Relaxed structures: Fm-3m Pd(111) on Fm-3m K2Te(111)

13 cells of Pd(111) on 3 of K2Te(111), with [13-4] along [1-21]; the film is strained by +0.2% and +0.2% in the plane and −0.1% along its normal. The learned potential PET-MAD placed the film on the substrate, for up to three pairs of terminations. DFT then relaxed up to 6 Å on each side of the interface, with the rest of the substrate held and the rest of the film rigid, and the same atoms of each slab alone.

The interface (K24Pd78Te12), relaxed in r2SCAN+rVV10:
114
Lattice="0 9.9585 0 -8.6243 -4.9793 0 0 0 43.2" pbc="T T F"
K -2.876 -1.657 7.338
K -5.751 3.322 7.338
K -0.001 3.322 7.338
Te -5.75 0.001 8.444
Te 0 0.001 8.444
Te -2.875 4.98 8.444
K -5.741 -3.311 9.657
K -8.616 1.669 9.657
K -2.867 1.669 9.657
K -5.75 0 11.991
K 0 0 11.991
K -2.875 4.979 11.991
Te -5.75 -3.32 13.164
Te -2.875 1.66 13.164
Te 0 6.639 13.164
K -2.875 -1.66 14.338
K -5.75 3.32 14.338
K 0 3.319 14.338
K -5.75 -3.32 16.685
K -2.875 1.66 16.685
K 0 6.639 16.685
Te -2.875 -1.66 17.859
Te -5.75 3.32 17.859
Te 0 3.32 17.859
K -5.75 0 19.032
K 0 0 19.032
K -2.875 4.979 19.032
K -2.893 -1.651 21.777
K -8.618 -1.643 21.769
K -5.745 3.306 21.773
K -2.874 1.668 21.974
K -5.743 6.634 21.965
K -0.015 6.645 21.974
Te 0.001 0.007 22.146
Te -5.757 0.001 22.443
Te -2.878 4.981 22.425
Pd -4.633 -1.169 24.642
Pd -7.338 -0.386 24.639
Pd -5.308 1.569 24.64
Pd -3.317 3.434 24.649
Pd -1.327 5.377 24.647
Pd -0.009 0 24.709
Pd -0.687 2.664 24.748
Pd -5.989 4.245 24.747
Pd -3.998 6.134 24.656
Pd -1.971 8.048 24.749
Pd -6.672 -3.048 24.785
Pd -2.661 0.738 24.795
Pd -7.936 2.32 24.794
Pd -4.862 3.035 26.929
Pd -0.203 4.224 26.933
Pd -3.562 7.659 26.934
Pd -8.2 -3.458 27.004
Pd -6.199 -1.53 26.972
Pd -1.54 -0.398 27.008
Pd -4.213 0.363 26.973
Pd -6.844 1.139 26.971
Pd -2.224 2.305 26.989
Pd -7.514 3.838 27.009
Pd -2.875 4.971 26.962
Pd -5.512 5.742 26.986
Pd -0.892 6.87 26.982
Pd -5.08 -2.72 29.201
Pd -7.74 -1.945 29.215
Pd -3.099 -0.815 29.214
Pd -5.747 -0.04 29.201
Pd -8.399 0.724 29.199
Pd -1.109 1.108 29.219
Pd -3.758 1.878 29.2
Pd -6.399 2.639 29.215
Pd -1.758 3.797 29.201
Pd -4.417 4.547 29.2
Pd -7.071 5.328 29.217
Pd -2.436 6.472 29.202
Pd -0.436 8.382 29.216
Pd -6.62 -3.14 31.44
Pd -4.63 -1.225 31.44
Pd -7.283 -0.459 31.44
Pd -2.639 0.69 31.44
Pd -5.293 1.456 31.44
Pd -7.947 2.222 31.44
Pd -0.649 2.605 31.44
Pd -3.303 3.371 31.44
Pd -5.956 4.138 31.44
Pd -8.61 4.904 31.44
Pd -1.312 5.287 31.44
Pd -3.966 6.053 31.44
Pd -1.976 7.968 31.44
Pd -8.167 -3.525 33.663
Pd -6.177 -1.61 33.663
Pd -1.533 -0.461 33.663
Pd -4.187 0.305 33.663
Pd -6.84 1.071 33.663
Pd -2.196 2.22 33.663
Pd -4.85 2.986 33.663
Pd -7.504 3.752 33.663
Pd -0.206 4.135 33.663
Pd -2.86 4.901 33.663
Pd -5.513 5.667 33.663
Pd -0.87 6.816 33.663
Pd -3.523 7.582 33.663
Pd -5.069 -2.757 35.913
Pd -7.723 -1.991 35.913
Pd -3.079 -0.842 35.913
Pd -5.733 -0.076 35.913
Pd -8.386 0.691 35.913
Pd -1.089 1.074 35.913
Pd -3.742 1.84 35.913
Pd -6.396 2.606 35.913
Pd -1.752 3.755 35.913
Pd -4.406 4.521 35.913
Pd -7.06 5.287 35.913
Pd -2.416 6.436 35.913
Pd -0.425 8.351 35.913

The strained slab of Fm-3m Pd(111) alone (Pd78), relaxed in r2SCAN+rVV10:
78
Lattice="0 9.9585 0 -8.6243 -4.9793 0 0 0 25.6" pbc="T T F"
Pd -6.63 -3.076 7.221
Pd -4.641 -1.161 7.22
Pd -7.291 -0.395 7.221
Pd -2.648 0.754 7.218
Pd -5.301 1.524 7.223
Pd -7.956 2.286 7.222
Pd -0.657 2.668 7.218
Pd -3.309 3.436 7.22
Pd -5.965 4.205 7.221
Pd -8.618 4.968 7.221
Pd -1.321 5.349 7.22
Pd -3.973 6.117 7.221
Pd -1.985 8.032 7.224
Pd -8.182 -3.459 9.471
Pd -6.191 -1.544 9.471
Pd -1.549 -0.394 9.471
Pd -4.202 0.372 9.469
Pd -6.856 1.136 9.472
Pd -2.211 2.286 9.468
Pd -4.866 3.053 9.47
Pd -7.52 3.817 9.47
Pd -0.221 4.2 9.47
Pd -2.875 4.968 9.471
Pd -5.529 5.733 9.471
Pd -0.885 6.882 9.47
Pd -3.539 7.649 9.472
Pd -5.09 -2.695 11.69
Pd -7.743 -1.928 11.689
Pd -3.1 -0.778 11.689
Pd -5.752 -0.013 11.689
Pd -8.407 0.753 11.689
Pd -1.109 1.136 11.688
Pd -3.763 1.902 11.688
Pd -6.417 2.668 11.689
Pd -1.772 3.817 11.688
Pd -4.425 4.583 11.689
Pd -7.079 5.349 11.689
Pd -2.436 6.499 11.69
Pd -0.446 8.414 11.689
Pd -6.637 -3.078 13.909
Pd -4.647 -1.163 13.909
Pd -7.301 -0.397 13.909
Pd -2.657 0.752 13.909
Pd -5.311 1.518 13.909
Pd -7.964 2.284 13.909
Pd -0.667 2.667 13.909
Pd -3.32 3.433 13.909
Pd -5.974 4.199 13.909
Pd -1.33 5.348 13.909
Pd -3.984 6.114 13.909
Pd -1.994 8.029 13.909
Pd -0.003 9.944 13.909
Pd -8.185 -3.464 16.132
Pd -6.194 -1.549 16.132
Pd -1.551 -0.4 16.132
Pd -4.204 0.366 16.132
Pd -6.858 1.132 16.132
Pd -2.214 2.282 16.132
Pd -4.868 3.047 16.132
Pd -7.521 3.813 16.132
Pd -0.224 4.197 16.132
Pd -2.877 4.963 16.132
Pd -5.531 5.729 16.132
Pd -0.887 6.878 16.132
Pd -3.541 7.644 16.132
Pd -5.087 -2.695 18.382
Pd -7.741 -1.929 18.382
Pd -3.097 -0.78 18.382
Pd -5.75 -0.014 18.382
Pd -8.404 0.752 18.382
Pd -1.106 1.135 18.382
Pd -3.76 1.901 18.382
Pd -6.414 2.667 18.382
Pd -1.77 3.816 18.382
Pd -4.424 4.582 18.382
Pd -7.077 5.348 18.382
Pd -2.433 6.497 18.382
Pd -0.443 8.412 18.382
